Relaxed structures from a DFT study of an O vacancy holding one H in amorphous In-Ga oxide (In:Ga = 1:5)

They can include metastable forms and reference structures, such as a clean host or a free molecule. Learned potentials proposed many of the starting structures, and made any amorphous part.

A periodic cell (Ga60HIn12O107, charge -1), relaxed in HSE06:
180
Lattice="12.9709 0 0 0 12.9709 0 0 0 12.9709" pbc="T T T"
O 8.35 0.282 0.024
O 5.817 1.757 0.081
Ga 0.17 3.27 0.055
O 7.497 8.257 0.121
O 5.772 11.008 0.103
O 9.225 10.694 0.246
Ga 6.459 12.869 0.199
O 6.074 5.219 0.325
O 12.8 6.198 0.267
O 2.351 7.646 0.309
Ga 11.793 7.715 0.312
O 12.656 9.333 0.329
Ga 3.932 1.542 0.411
O 1.653 4.264 0.446
Ga 9.065 1.948 0.523
Ga 4.51 6.242 0.527
O 0.375 11.712 0.523
O 10.26 5.312 0.663
Ga 1.203 0.343 0.846
O 2.985 0.133 0.961
O 8.019 3.358 1.068
O 12.126 3.527 1.522
In 6.002 3.446 1.556
O 3.957 2.862 1.721
Ga 5.035 10.979 1.78
Ga 2.915 4.44 1.917
Ga 11.929 5.401 1.861
Ga 0.098 10.406 1.903
Ga 9.636 10.69 2.044
O 5.629 12.738 1.964
O 9.934 1.689 2.135
O 5.003 7.427 2.054
O 11.301 7.374 2.089
O 0.256 1.057 2.205
In 8.957 4.798 2.212
In 7.016 8.241 2.213
In 2.868 8.143 2.308
O 3.508 10.175 2.469
Ga 11.735 2.059 2.627
O 0.956 8.932 2.735
O 8.956 9.155 2.734
O 11.361 10.733 2.671
H 5.694 5.071 2.843
O 8.315 6.686 2.757
O 6.309 10.128 2.842
O 0.444 5.953 2.985
O 8.713 11.994 3.023
O 0.964 11.536 3.188
O 6.282 2.385 3.322
O 10.699 5.121 3.393
Ga 12.824 7.648 3.496
Ga 9.882 7.658 3.457
In 5.002 0.845 3.644
Ga 9.556 0.551 3.677
Ga 4.962 6.288 3.715
O 11.338 0.504 3.807
O 3.158 6.788 3.841
Ga 2.588 11.031 3.846
Ga 0.131 0.048 3.927
O 2.245 3.971 3.999
Ga 7.29 11.199 3.958
O 7.948 4.463 4.09
O 12.201 2.895 4.257
O 11.39 8.379 4.379
O 3.598 12.448 4.369
Ga 1.656 5.73 4.526
O 6.345 7.434 4.55
O 1.36 1.175 4.658
Ga 7.277 2.93 4.735
O 8.7 1.712 4.809
Ga 7.69 6.133 4.833
In 11.386 10.35 4.778
O 6.41 12.608 4.807
Ga 11.343 4.36 4.908
Ga 0.931 2.93 5.047
O 3.968 2.035 5.091
O 0.815 7.302 5.132
O 9.273 7.045 5.179
O 5.005 5.182 5.26
O 7.794 10.21 5.403
Ga 3.766 3.812 5.497
O 2.207 10.286 5.508
O 12.457 11.924 5.535
O 0.023 4.847 5.631
Ga 2.875 0.636 5.707
O 9.565 12.455 5.793
O 2.525 5.212 6.234
Ga 8.157 0.848 6.387
O 6.73 2.228 6.377
In 6.635 8.78 6.36
O 10.368 4.262 6.517
Ga 1.432 8.345 6.456
O 10.322 9.908 6.509
O 5.208 10.354 6.548
Ga 5.775 12.116 6.489
O 7.818 5.589 6.638
O 3.259 8.185 6.715
O 12.928 9.482 6.674
Ga 11.124 12.686 6.843
O 1.512 2.649 6.854
Ga 9.606 6.12 6.859
Ga 3.49 10.003 6.89
Ga 8.784 10.962 6.908
Ga 0.837 11.196 6.868
O 1.75 12.794 6.896
In 4.191 6.317 6.983
O 11.33 6.859 7.042
O 4.308 0.047 7.051
O 11.66 1.491 7.098
Ga 12.884 5.882 7.153
Ga 11.383 8.665 7.349
O 4.309 3.718 7.391
O 7.365 12.427 7.389
Ga 10.448 2.756 7.617
O 5.853 7.37 7.634
O 9.004 1.572 7.88
Ga 5.824 2.839 7.897
O 0.92 7.253 7.938
O 7.807 9.728 7.971
In 0.588 1.104 8.055
O 2.143 10.346 8.091
O 12.524 12.041 8.068
In 2.268 4.095 8.159
O 9.915 11.929 8.295
O 0.079 4.697 8.55
In 7.182 6.102 8.592
O 9.154 6.769 8.627
Ga 3.899 0.232 8.848
O 7.085 3.965 8.758
O 3.289 5.851 8.851
O 5.178 1.579 9.152
O 11.137 8.893 9.172
Ga 8.822 0.246 9.33
O 2.263 0.832 9.395
O 10.268 3.193 9.43
Ga 2.02 7.016 9.423
In 11.496 10.977 9.477
Ga 7.657 10.089 9.723
O 3.982 11.549 9.673
Ga 8.418 3.223 9.811
O 12.848 1.713 9.94
Ga 2.39 10.458 9.97
Ga 10.092 7.565 10.087
O 2.152 3.597 10.172
O 2.651 8.53 10.202
O 7.707 1.604 10.288
Ga 12.575 5.186 10.253
O 8.278 11.689 10.413
O 0.596 10.727 10.47
O 10.213 0.478 10.617
O 10.888 5.887 10.607
O 6.616 6.514 10.603
O 8.569 8.741 10.645
O 6.062 9.707 10.601
Ga 11.216 2.071 10.712
Ga 1.645 1.867 10.79
O 0.981 6.298 10.804
Ga 5.902 1.696 10.9
O 5.506 3.625 11.003
Ga 3.66 3.913 11.209
O 8.437 4.446 11.226
Ga 4.952 11.137 11.309
O 5.677 12.876 11.417
O 12.211 3.862 11.507
Ga 6.428 8.118 11.546
O 11.064 11.132 11.467
Ga 6.69 4.951 11.591
O 3.381 2.121 11.744
O 3.267 10.396 11.81
Ga 9.455 12.12 11.848
Ga 3.258 8.576 11.947
Ga 10.247 4.611 11.959
O 3.442 5.527 12.028
O 10.488 8.027 12.061
Ga 12.762 10.713 12.089
O 10.207 2.652 12.229
O 4.839 7.801 12.392
O 0.754 1.6 12.466
Ga 9.03 9.022 12.453
Ga 1.598 6.002 12.592

A periodic cell (Ga60HIn12O107, charge +1), relaxed in r2SCAN:
180
Lattice="12.9709 0 0 0 12.9709 0 0 0 12.9709" pbc="T T T"
O 8.405 0.253 0.046
O 5.844 1.7 0.051
O 7.553 8.184 0.097
O 5.818 10.952 0.082
O 9.186 10.662 0.219
Ga 6.53 12.808 0.168
Ga 0.148 3.035 0.32
O 12.832 6.251 0.325
Ga 11.854 7.796 0.333
Ga 3.967 1.365 0.386
O 6.058 5.159 0.441
O 2.492 7.52 0.373
O 12.805 9.372 0.35
Ga 4.578 6.313 0.473
Ga 9.097 1.924 0.583
O 0.129 11.852 0.557
O 1.592 4.171 0.658
O 10.203 5.486 0.675
Ga 1.178 0.354 0.814
O 2.945 12.969 0.911
O 8.052 3.39 1.002
In 6.037 3.292 1.486
O 11.895 3.691 1.567
Ga 5.011 10.972 1.738
O 0.383 1.671 1.816
O 3.979 2.629 1.819
H 3.609 5.29 1.875
Ga 11.916 5.537 1.898
Ga 0.025 10.523 1.941
O 5.577 12.738 1.882
Ga 9.583 10.677 2.005
Ga 2.702 3.956 2.138
O 5.073 7.284 2.085
O 11.309 7.498 2.113
In 7.052 8.263 2.139
O 9.888 1.75 2.248
In 8.986 4.815 2.215
In 2.699 8.242 2.319
O 3.473 10.197 2.441
Ga 11.733 2.132 2.641
O 11.289 10.74 2.673
O 8.94 9.146 2.765
O 6.275 10.106 2.823
O 8.214 6.675 2.865
O 0.877 9.095 2.863
O 0.448 6.097 3.012
O 8.709 11.996 3.006
O 0.998 11.76 3.069
O 6.428 2.27 3.226
O 10.684 5.373 3.508
Ga 9.85 7.626 3.546
O 11.49 0.45 3.558
In 4.966 0.874 3.564
Ga 12.755 7.77 3.598
Ga 9.651 0.486 3.74
Ga 4.834 6.488 3.788
Ga 2.549 11.089 3.815
O 2.11 3.986 3.918
O 3.066 6.941 3.858
Ga 7.275 11.193 3.932
O 8.036 4.431 4.088
Ga 0.129 12.938 4.206
O 12.108 2.916 4.314
O 5.124 4.76 4.264
O 3.58 12.492 4.348
O 1.35 1.254 4.545
Ga 1.62 5.801 4.53
O 11.298 8.444 4.487
Ga 7.339 2.889 4.661
O 6.373 12.613 4.728
Ga 7.634 6.089 4.848
O 6.192 7.347 4.767
In 10.997 10.466 4.765
O 8.768 1.655 4.876
Ga 11.338 4.442 4.933
O 3.981 2.078 5.059
Ga 0.874 2.966 5.067
O 0.754 7.325 5.211
O 9.126 7.133 5.288
Ga 3.959 3.873 5.378
O 7.821 10.207 5.377
O 2.181 10.325 5.477
O 12.439 11.804 5.545
O 9.768 12.292 5.599
Ga 2.874 0.698 5.681
O 0.1 4.822 5.671
O 2.788 5.275 6.058
O 6.718 2.262 6.329
Ga 8.083 0.927 6.431
In 6.67 8.772 6.395
Ga 5.744 12.114 6.397
O 5.213 10.345 6.489
O 10.394 4.277 6.554
Ga 1.4 8.306 6.568
O 10.28 9.872 6.617
O 7.751 5.495 6.653
O 1.628 2.654 6.81
O 3.232 8.22 6.774
Ga 3.481 10.053 6.839
O 1.658 12.826 6.751
Ga 9.547 6.092 6.88
O 12.96 9.451 6.878
Ga 8.757 10.962 6.918
Ga 0.833 11.165 6.876
Ga 11.134 12.667 6.887
O 4.286 0.04 7.022
O 11.685 1.487 7.021
O 11.308 6.803 7.008
Ga 12.819 5.806 7.243
In 4.182 6.414 7.191
O 4.553 3.986 7.26
Ga 11.369 8.609 7.334
O 7.378 12.412 7.27
Ga 10.491 2.747 7.634
O 5.88 7.386 7.743
O 9.047 1.544 7.878
Ga 5.912 2.909 7.89
In 0.606 1.107 8.033
O 0.938 7.128 7.993
O 7.786 9.742 7.983
In 2.337 4.08 8.133
O 2.191 10.431 8.097
O 12.537 12.051 8.087
O 9.906 11.95 8.26
O 0.114 4.593 8.593
In 7.194 6.048 8.654
O 9.166 6.707 8.656
Ga 3.952 0.234 8.837
O 7.175 3.927 8.814
O 3.265 5.813 8.945
O 5.204 1.637 9.112
O 11.157 8.812 9.179
O 2.303 0.837 9.331
Ga 8.91 0.263 9.376
O 10.33 3.16 9.456
Ga 1.966 6.965 9.528
In 11.533 10.893 9.452
Ga 7.691 10.086 9.739
O 4.017 11.561 9.689
O 12.89 1.818 9.855
Ga 8.505 3.221 9.894
Ga 2.41 10.478 9.977
Ga 10.15 7.489 10.106
O 2.275 3.575 10.15
O 2.607 8.507 10.239
O 7.773 1.587 10.315
Ga 12.617 5.048 10.326
O 8.329 11.685 10.414
O 0.622 10.764 10.484
O 10.315 0.458 10.645
O 10.95 5.822 10.644
O 8.554 8.671 10.638
O 6.08 9.688 10.576
Ga 1.681 1.862 10.745
O 6.593 6.442 10.664
Ga 11.312 2.077 10.778
Ga 5.956 1.675 10.877
O 1.02 6.172 10.902
O 5.58 3.607 11.057
Ga 3.736 3.853 11.254
O 8.505 4.462 11.281
Ga 4.987 11.113 11.295
O 11.047 11.025 11.446
O 5.742 12.846 11.383
Ga 6.499 8.106 11.499
O 12.265 3.794 11.652
Ga 6.77 4.912 11.7
O 3.425 2.067 11.764
O 3.285 10.384 11.821
Ga 9.514 12.098 11.854
O 10.578 8.054 12.032
Ga 3.266 8.569 11.964
Ga 10.321 4.594 12.061
Ga 12.767 10.758 12.097
O 3.449 5.394 12.215
O 0.763 1.515 12.319
O 10.226 2.624 12.278
O 4.889 7.828 12.373
Ga 9.08 8.985 12.423
Ga 1.593 5.879 12.7

A periodic cell (Ga60HIn12O107, charge +1), relaxed in HSE06:
180
Lattice="12.9709 0 0 0 12.9709 0 0 0 12.9709" pbc="T T T"
O 8.395 0.259 0.041
O 5.833 1.699 0.05
O 7.548 8.206 0.087
O 5.804 10.974 0.083
O 9.213 10.667 0.217
Ga 6.519 12.818 0.167
Ga 0.147 3.038 0.321
O 12.834 6.261 0.339
Ga 11.835 7.789 0.343
Ga 3.957 1.384 0.387
O 6.057 5.129 0.417
O 2.496 7.529 0.375
O 12.756 9.379 0.36
Ga 4.596 6.299 0.471
Ga 9.108 1.92 0.588
O 0.151 11.84 0.56
O 1.582 4.18 0.669
O 10.202 5.47 0.677
Ga 1.174 0.359 0.796
O 2.938 0.019 0.904
O 8.067 3.371 1.057
In 6.046 3.275 1.476
O 11.899 3.682 1.569
Ga 5.02 10.974 1.745
O 0.373 1.659 1.805
O 3.981 2.66 1.795
H 3.6 5.316 1.888
Ga 11.917 5.526 1.904
Ga 0.015 10.525 1.947
O 5.571 12.741 1.889
Ga 9.589 10.678 2.007
Ga 2.705 3.968 2.137
O 5.108 7.261 2.076
O 11.298 7.48 2.12
In 7.064 8.258 2.126
O 9.918 1.701 2.232
In 8.988 4.83 2.221
In 2.694 8.249 2.312
O 3.487 10.19 2.458
Ga 11.743 2.126 2.649
O 8.942 9.144 2.747
O 11.286 10.755 2.689
O 0.874 9.084 2.837
O 6.29 10.098 2.807
O 8.221 6.682 2.859
O 0.439 6.093 3.023
O 8.71 11.984 3.016
O 0.991 11.742 3.091
O 6.392 2.286 3.238
O 10.689 5.337 3.499
Ga 9.854 7.641 3.538
O 11.498 0.464 3.598
In 4.976 0.861 3.581
Ga 12.758 7.768 3.594
Ga 9.659 0.47 3.737
Ga 4.846 6.494 3.784
O 3.078 6.949 3.835
Ga 2.552 11.088 3.818
O 2.109 3.993 3.915
Ga 7.278 11.176 3.933
O 8.022 4.435 4.083
Ga 0.136 12.934 4.219
O 12.13 2.921 4.316
O 5.118 4.774 4.281
O 3.571 12.499 4.341
Ga 1.631 5.81 4.527
O 11.306 8.462 4.466
O 1.351 1.252 4.559
Ga 7.341 2.888 4.651
O 6.353 12.582 4.722
O 6.204 7.346 4.774
In 11.022 10.47 4.78
O 8.745 1.627 4.858
Ga 11.355 4.442 4.932
Ga 7.648 6.094 4.851
O 3.974 2.077 5.064
Ga 0.889 2.971 5.065
O 0.773 7.341 5.195
O 9.161 7.105 5.266
Ga 3.968 3.874 5.385
O 7.805 10.194 5.383
O 2.186 10.337 5.483
O 12.449 11.805 5.561
O 9.784 12.271 5.6
Ga 2.875 0.69 5.68
O 0.103 4.84 5.674
O 2.798 5.281 6.051
O 6.728 2.279 6.33
Ga 8.078 0.936 6.433
In 6.648 8.778 6.404
Ga 5.746 12.1 6.4
O 5.203 10.339 6.506
O 10.413 4.276 6.554
Ga 1.392 8.305 6.57
O 10.279 9.858 6.611
O 7.776 5.511 6.655
O 1.606 2.674 6.82
O 3.221 8.223 6.777
Ga 3.471 10.051 6.842
O 1.66 12.835 6.763
Ga 9.564 6.097 6.877
O 12.964 9.455 6.887
Ga 8.762 10.954 6.908
Ga 0.839 11.171 6.891
Ga 11.135 12.661 6.894
O 4.288 0.025 7.022
O 11.684 1.477 7.037
O 11.315 6.812 7.02
Ga 12.816 5.803 7.25
In 4.161 6.423 7.197
O 7.385 12.411 7.247
O 4.539 3.979 7.266
Ga 11.374 8.616 7.346
Ga 10.495 2.746 7.631
O 5.877 7.36 7.721
O 9.057 1.537 7.867
Ga 5.906 2.914 7.89
In 0.603 1.113 8.033
O 0.931 7.131 7.991
O 7.773 9.751 7.979
In 2.337 4.077 8.135
O 2.195 10.435 8.105
O 12.538 12.047 8.096
O 9.912 11.944 8.259
O 0.118 4.613 8.61
In 7.208 6.054 8.64
O 9.172 6.712 8.655
Ga 3.94 0.233 8.83
O 7.17 3.938 8.81
O 3.241 5.816 8.931
O 5.201 1.631 9.098
O 11.158 8.822 9.186
O 2.3 0.854 9.325
Ga 8.92 0.262 9.369
O 10.319 3.156 9.448
Ga 1.946 6.962 9.53
In 11.544 10.892 9.457
Ga 7.692 10.091 9.735
O 4 11.574 9.703
O 12.884 1.816 9.853
Ga 8.498 3.22 9.887
Ga 2.407 10.469 9.986
O 2.285 3.574 10.141
Ga 10.149 7.494 10.109
O 2.599 8.496 10.242
O 7.764 1.586 10.284
Ga 12.609 5.054 10.339
O 8.334 11.688 10.405
O 0.622 10.748 10.499
O 10.301 0.473 10.648
O 8.559 8.684 10.634
O 6.087 9.695 10.582
Ga 1.675 1.871 10.739
O 10.94 5.822 10.651
O 6.613 6.446 10.65
Ga 11.305 2.083 10.772
Ga 5.955 1.668 10.856
O 1.017 6.168 10.913
O 5.569 3.598 11.042
Ga 3.729 3.852 11.259
O 8.491 4.439 11.287
Ga 4.984 11.118 11.294
O 11.054 11.057 11.435
O 5.739 12.852 11.381
Ga 6.5 8.106 11.492
O 12.258 3.792 11.652
Ga 6.756 4.906 11.672
O 3.41 2.077 11.768
O 3.297 10.363 11.813
Ga 9.506 12.108 11.848
O 10.565 8.05 12.038
Ga 3.275 8.552 11.956
Ga 10.309 4.589 12.062
Ga 12.756 10.754 12.105
O 3.446 5.386 12.23
O 0.761 1.526 12.314
O 10.221 2.627 12.274
O 4.892 7.801 12.355
Ga 9.077 8.999 12.416
Ga 1.592 5.886 12.712

A periodic cell (Ga60HIn12O107, charge +1), relaxed in r2SCAN:
180
Lattice="12.9709 0 0 0 12.9709 0 0 0 12.9709" pbc="T T T"
O 8.422 0.279 0.008
O 5.846 1.715 0.057
Ga 0.048 3.258 0.056
O 7.544 8.312 0.072
O 5.857 10.987 0.059
Ga 6.556 12.831 0.131
O 6.504 5.548 0.245
O 9.228 10.709 0.213
O 12.85 6.228 0.307
O 2.393 7.63 0.334
Ga 11.889 7.805 0.316
O 12.823 9.403 0.337
Ga 4.044 1.149 0.448
Ga 4.854 6.324 0.393
Ga 9.127 1.942 0.559
O 10.281 5.399 0.633
O 0.009 11.917 0.581
O 1.588 4.116 0.694
O 2.854 12.8 0.697
Ga 1.148 0.354 0.805
O 8.069 3.386 0.928
In 6.045 3.55 1.411
O 12.057 3.619 1.574
Ga 4.986 10.984 1.686
O 5.365 12.814 1.777
Ga 11.884 5.519 1.872
Ga 0.037 10.509 1.935
O 5.059 7.235 2.045
Ga 9.605 10.718 2.001
O 0.631 1.613 2.115
O 3.492 2.232 2.055
H 4.068 3.054 2.054
In 8.935 4.845 2.127
O 11.307 7.491 2.081
In 7.05 8.282 2.138
O 9.908 1.783 2.239
Ga 1.785 3.091 2.278
In 2.732 8.204 2.295
O 3.496 10.166 2.446
Ga 11.739 2.118 2.648
O 11.308 10.71 2.681
O 8.284 6.718 2.779
O 8.929 9.207 2.773
O 6.28 10.164 2.768
O 0.9 9.064 2.856
O 0.393 6.051 2.994
O 1.031 11.739 3.043
O 8.7 12.049 2.959
O 6.356 2.296 3.193
O 11.515 0.399 3.442
O 10.668 5.276 3.422
Ga 9.852 7.677 3.493
In 4.972 0.87 3.606
Ga 12.77 7.738 3.581
Ga 9.667 0.495 3.748
O 3.061 6.717 3.681
Ga 4.87 6.406 3.752
Ga 2.574 11.068 3.809
O 1.879 3.841 3.942
Ga 7.301 11.203 3.895
O 7.992 4.458 4.011
Ga 0.154 12.942 4.144
O 12.035 2.839 4.359
O 3.556 12.499 4.365
Ga 1.599 5.698 4.456
O 11.319 8.426 4.461
Ga 7.286 2.92 4.605
O 6.261 7.429 4.574
O 1.295 1.228 4.74
O 5.205 4.89 4.695
O 6.367 12.597 4.707
Ga 7.638 6.103 4.803
In 11.081 10.453 4.771
O 8.739 1.674 4.852
Ga 11.28 4.411 4.893
O 3.937 2.074 5.09
O 9.154 7.124 5.225
O 0.787 7.253 5.179
Ga 0.76 2.934 5.274
O 7.83 10.233 5.347
Ga 3.95 3.824 5.506
O 2.193 10.325 5.472
O 12.496 11.842 5.529
O 9.835 12.299 5.524
Ga 2.882 0.667 5.741
O 0.021 4.777 5.682
O 2.704 5.191 6.03
O 6.684 2.318 6.32
In 6.666 8.786 6.31
Ga 8.04 1 6.418
Ga 5.759 12.114 6.393
O 10.354 4.276 6.52
Ga 1.406 8.312 6.497
O 5.209 10.355 6.478
O 7.777 5.509 6.597
O 3.246 8.186 6.638
O 10.284 9.872 6.59
O 12.948 9.458 6.748
Ga 9.569 6.122 6.833
Ga 3.49 10.01 6.84
Ga 11.163 12.682 6.844
Ga 8.772 10.975 6.878
Ga 0.86 11.158 6.862
O 1.773 12.777 6.912
O 4.36 0.109 7.041
O 11.724 1.491 7.045
O 1.583 2.65 6.967
O 11.331 6.812 6.991
In 4.145 6.359 7.087
Ga 12.868 5.84 7.201
O 7.406 12.442 7.236
Ga 11.387 8.618 7.309
O 4.461 3.934 7.373
Ga 10.506 2.756 7.586
O 5.843 7.374 7.583
O 9.031 1.591 7.859
Ga 5.888 2.909 7.92
O 7.776 9.761 7.934
O 0.937 7.199 7.975
In 0.633 1.058 8.123
O 2.172 10.326 8.086
O 12.544 12.039 8.064
O 9.911 11.976 8.203
In 2.342 4.06 8.286
In 7.189 6.106 8.541
O 0.166 4.676 8.604
O 9.16 6.787 8.581
O 7.144 3.973 8.801
Ga 3.972 0.257 8.856
O 3.263 5.861 8.902
O 11.193 8.851 9.148
O 5.213 1.659 9.163
Ga 8.889 0.262 9.328
O 2.347 0.879 9.43
O 10.361 3.165 9.407
In 11.525 10.924 9.438
Ga 1.992 7.026 9.498
O 4.023 11.555 9.641
Ga 7.699 10.102 9.691
Ga 8.519 3.215 9.777
O 12.922 1.788 9.939
Ga 10.13 7.561 10.049
Ga 2.417 10.496 9.968
O 2.629 8.552 10.224
O 7.784 1.607 10.285
O 2.294 3.617 10.326
Ga 12.643 5.235 10.287
O 8.33 11.7 10.377
O 6.62 6.536 10.516
O 6.098 9.717 10.536
O 0.636 10.828 10.492
O 10.306 0.448 10.583
O 10.95 5.927 10.571
O 8.606 8.729 10.611
Ga 11.279 2.052 10.72
Ga 5.986 1.716 10.918
Ga 1.711 1.873 10.857
O 1.105 6.228 10.928
O 5.591 3.651 11.115
O 8.577 4.469 11.15
Ga 5.003 11.125 11.262
O 11.046 11.038 11.422
O 5.733 12.867 11.36
Ga 3.759 3.822 11.467
O 12.213 3.925 11.516
Ga 6.856 4.994 11.526
Ga 6.516 8.142 11.47
O 3.313 10.417 11.806
Ga 9.514 12.113 11.825
O 3.384 2.056 11.94
Ga 10.314 4.633 11.951
O 10.593 8.076 12.041
Ga 3.255 8.603 11.963
Ga 12.76 10.803 12.098
O 10.321 2.619 12.274
O 4.891 7.873 12.323
O 0.655 1.604 12.426
O 3.519 5.386 12.434
Ga 9.108 9.033 12.414
Ga 1.658 5.925 12.773

A periodic cell (Ga60HIn12O107, charge +1), relaxed in HSE06:
180
Lattice="12.9709 0 0 0 12.9709 0 0 0 12.9709" pbc="T T T"
O 8.412 0.282 0.004
O 5.833 1.701 0.048
Ga 0.037 3.258 0.059
O 7.541 8.338 0.053
O 5.84 11.008 0.064
Ga 6.542 12.841 0.127
O 6.54 5.575 0.203
O 9.25 10.712 0.207
O 12.85 6.24 0.319
O 2.398 7.634 0.34
Ga 11.875 7.804 0.325
Ga 4.878 6.294 0.399
O 12.785 9.414 0.35
Ga 4.035 1.168 0.455
Ga 9.131 1.939 0.564
O 10.279 5.388 0.635
O 0.029 11.914 0.587
O 1.569 4.123 0.698
O 2.851 12.819 0.699
Ga 1.147 0.366 0.799
O 8.078 3.372 0.978
In 6.044 3.557 1.417
O 12.053 3.611 1.577
Ga 4.995 10.989 1.698
O 5.364 12.813 1.792
Ga 11.883 5.512 1.875
Ga 0.026 10.518 1.944
O 3.484 2.255 2.049
H 4.054 3.068 2.04
O 5.1 7.221 2.039
Ga 9.606 10.716 1.999
O 0.63 1.619 2.11
In 8.934 4.858 2.131
O 11.298 7.479 2.086
In 7.064 8.275 2.107
O 9.938 1.729 2.22
Ga 1.778 3.099 2.276
In 2.728 8.218 2.291
O 3.507 10.164 2.467
Ga 11.747 2.116 2.663
O 8.933 9.196 2.746
O 11.301 10.73 2.692
O 8.28 6.722 2.778
O 0.898 9.063 2.833
O 6.293 10.147 2.752
O 0.384 6.054 3.002
O 8.702 12.029 2.973
O 1.019 11.731 3.071
O 6.341 2.287 3.202
O 10.671 5.251 3.413
O 11.522 0.416 3.493
Ga 9.858 7.685 3.486
In 4.973 0.866 3.615
O 3.078 6.725 3.646
Ga 12.773 7.744 3.575
Ga 9.67 0.481 3.744
Ga 4.885 6.398 3.739
Ga 2.572 11.074 3.816
O 1.873 3.853 3.936
Ga 7.297 11.185 3.896
O 7.995 4.455 4.012
Ga 0.158 12.941 4.174
O 12.054 2.854 4.364
Ga 1.616 5.715 4.444
O 11.327 8.45 4.44
O 3.544 12.512 4.359
Ga 7.284 2.918 4.594
O 5.208 4.857 4.634
O 6.26 7.406 4.604
O 6.34 12.563 4.697
O 1.294 1.237 4.75
O 8.722 1.65 4.839
Ga 7.654 6.102 4.801
In 11.089 10.463 4.778
Ga 11.298 4.422 4.893
O 3.935 2.075 5.104
O 9.19 7.092 5.202
O 0.817 7.28 5.152
Ga 0.775 2.951 5.271
O 7.813 10.214 5.35
Ga 3.97 3.832 5.499
O 2.196 10.339 5.481
O 12.496 11.835 5.549
O 9.842 12.277 5.531
Ga 2.88 0.666 5.741
O 0.032 4.8 5.686
O 2.736 5.21 6.002
O 6.693 2.329 6.321
In 6.638 8.789 6.317
Ga 8.035 1.004 6.417
Ga 5.757 12.102 6.393
O 10.378 4.276 6.523
Ga 1.399 8.309 6.501
O 5.198 10.35 6.492
O 7.802 5.521 6.596
O 10.282 9.859 6.581
O 3.234 8.196 6.657
Ga 9.586 6.124 6.827
O 12.958 9.461 6.772
Ga 3.479 10.017 6.847
Ga 8.773 10.964 6.869
Ga 0.864 11.165 6.881
Ga 11.159 12.671 6.858
O 1.759 12.795 6.913
O 4.352 0.083 7.046
O 1.559 2.677 6.98
O 11.342 6.82 6.994
O 11.718 1.477 7.06
In 4.122 6.375 7.104
Ga 12.861 5.83 7.218
O 7.409 12.438 7.21
Ga 11.392 8.624 7.313
O 4.46 3.941 7.369
Ga 10.506 2.75 7.581
O 5.842 7.347 7.566
O 9.038 1.58 7.847
Ga 5.884 2.917 7.917
O 7.761 9.767 7.929
O 0.935 7.191 7.97
In 0.626 1.069 8.125
O 2.179 10.347 8.099
O 12.544 12.037 8.08
O 9.914 11.963 8.205
In 2.348 4.053 8.296
In 7.205 6.109 8.524
O 0.171 4.69 8.626
O 9.17 6.789 8.574
O 7.143 3.979 8.794
Ga 3.961 0.257 8.856
O 3.238 5.859 8.893
O 11.197 8.857 9.149
O 5.205 1.661 9.152
Ga 8.895 0.257 9.321
O 2.342 0.899 9.421
O 10.35 3.156 9.398
In 11.539 10.916 9.445
Ga 1.972 7.019 9.502
Ga 7.699 10.101 9.687
O 4.006 11.569 9.663
Ga 8.513 3.21 9.771
O 12.915 1.787 9.942
Ga 10.132 7.564 10.045
Ga 2.415 10.488 9.983
O 2.619 8.539 10.229
O 7.773 1.604 10.255
O 2.308 3.614 10.323
Ga 12.633 5.237 10.304
O 8.334 11.698 10.367
O 6.638 6.54 10.489
O 6.106 9.716 10.545
O 0.638 10.812 10.511
O 10.288 0.462 10.586
O 10.942 5.93 10.578
O 8.622 8.739 10.599
Ga 11.27 2.055 10.715
Ga 5.984 1.707 10.903
Ga 1.708 1.881 10.854
O 1.1 6.222 10.938
O 5.587 3.645 11.108
O 8.57 4.45 11.149
Ga 5.004 11.126 11.264
O 5.744 12.862 11.346
O 11.054 11.071 11.414
Ga 3.76 3.82 11.48
O 12.201 3.927 11.523
Ga 6.851 4.994 11.497
Ga 6.507 8.13 11.465
O 3.326 10.391 11.802
Ga 9.504 12.122 11.819
O 3.37 2.064 11.947
Ga 10.301 4.628 11.954
O 10.586 8.079 12.047
Ga 3.264 8.582 11.957
Ga 12.751 10.805 12.109
O 10.313 2.619 12.27
O 4.889 7.837 12.309
O 0.653 1.613 12.424
Ga 9.107 9.045 12.399
O 3.517 5.377 12.453
Ga 1.657 5.928 12.785
